Relaxed surfaces of TaZrHf2B4 (Pm)

Miller indices refer to the conventional cell with roughly a = 6.9 Å, b = 3.2 Å, c = 4.8 Å, beta = 110.9°. A slab's termination, or an adsorbate's site, needn't be the most stable one. Unless it was free, the lattice is the bulk crystal's, which may come from another functional.

A (001) slab (12 B, 6 Hf, 3 Ta and 3 Zr atoms), relaxed in r2SCAN with the first 8 atoms held:
24
Lattice="3.1996 0 0 0 6.9216 0 0 0 26.7224" pbc="T T F"
Hf 0 1.704 12.045
Hf 0 5.212 12.068
B 1.6 0.027 12.88
B 1.6 3.416 12.891
B 0 0.046 13.892
B 0 3.403 13.907
Ta 1.6 1.727 14.652
Zr 1.6 5.182 14.677
Hf 0 3.458 7.602
Hf 0 6.92 7.556
B 1.6 1.686 8.363
B 1.6 5.229 8.362
B 0 1.674 9.338
B 0 5.241 9.332
Zr 1.6 3.46 10.118
Ta 1.6 6.914 10.091
Hf 0 0.017 16.64
Hf 0 3.423 16.585
B 1.6 1.732 17.45
B 1.6 5.17 17.446
B 0 1.76 18.417
B 0 5.142 18.416
Ta 1.6 3.455 19.055
Zr 1.6 6.91 19.253

A (10-2) slab (20 B, 10 Hf, 5 Ta and 5 Zr atoms), relaxed in r2SCAN with the first 12 atoms held:
40
Lattice="3.1996 0 0 0 12.9405 0 0 0 27.1733" pbc="T T F"
B 0 6.268 12.271
Ta 1.6 4.437 12.38
Hf 0 11.812 12.362
B 1.6 9.949 12.555
B 0 9.611 13.51
Hf 0 2.149 13.616
Zr 1.6 7.663 13.617
B 1.6 0.178 13.755
B 0 12.749 14.702
Hf 0 5.352 14.793
Ta 1.6 10.918 14.811
B 1.6 3.489 14.986
Hf 0 11.793 7.588
B 1.6 10.066 7.923
Zr 1.6 7.768 8.594
B 0 9.668 8.72
Hf 0 2.089 8.83
B 1.6 0.167 8.941
B 0 12.753 9.837
Hf 0 5.332 9.945
Ta 1.6 10.932 10.029
B 1.6 3.44 10.181
B 0 3.119 11.089
Hf 0 8.585 11.13
Zr 1.6 1.192 11.205
B 1.6 6.627 11.327
B 0 3.153 15.928
Zr 1.6 1.209 16.086
Hf 0 8.598 16.051
B 1.6 6.67 16.213
B 0 6.312 17.104
Ta 1.6 4.444 17.204
Hf 0 11.803 17.155
B 1.6 9.93 17.397
B 0 9.594 18.314
Hf 0 2.085 18.504
Zr 1.6 7.676 18.498
B 1.6 0.156 18.786
B 0 12.63 19.427
Ta 1.6 10.922 19.53
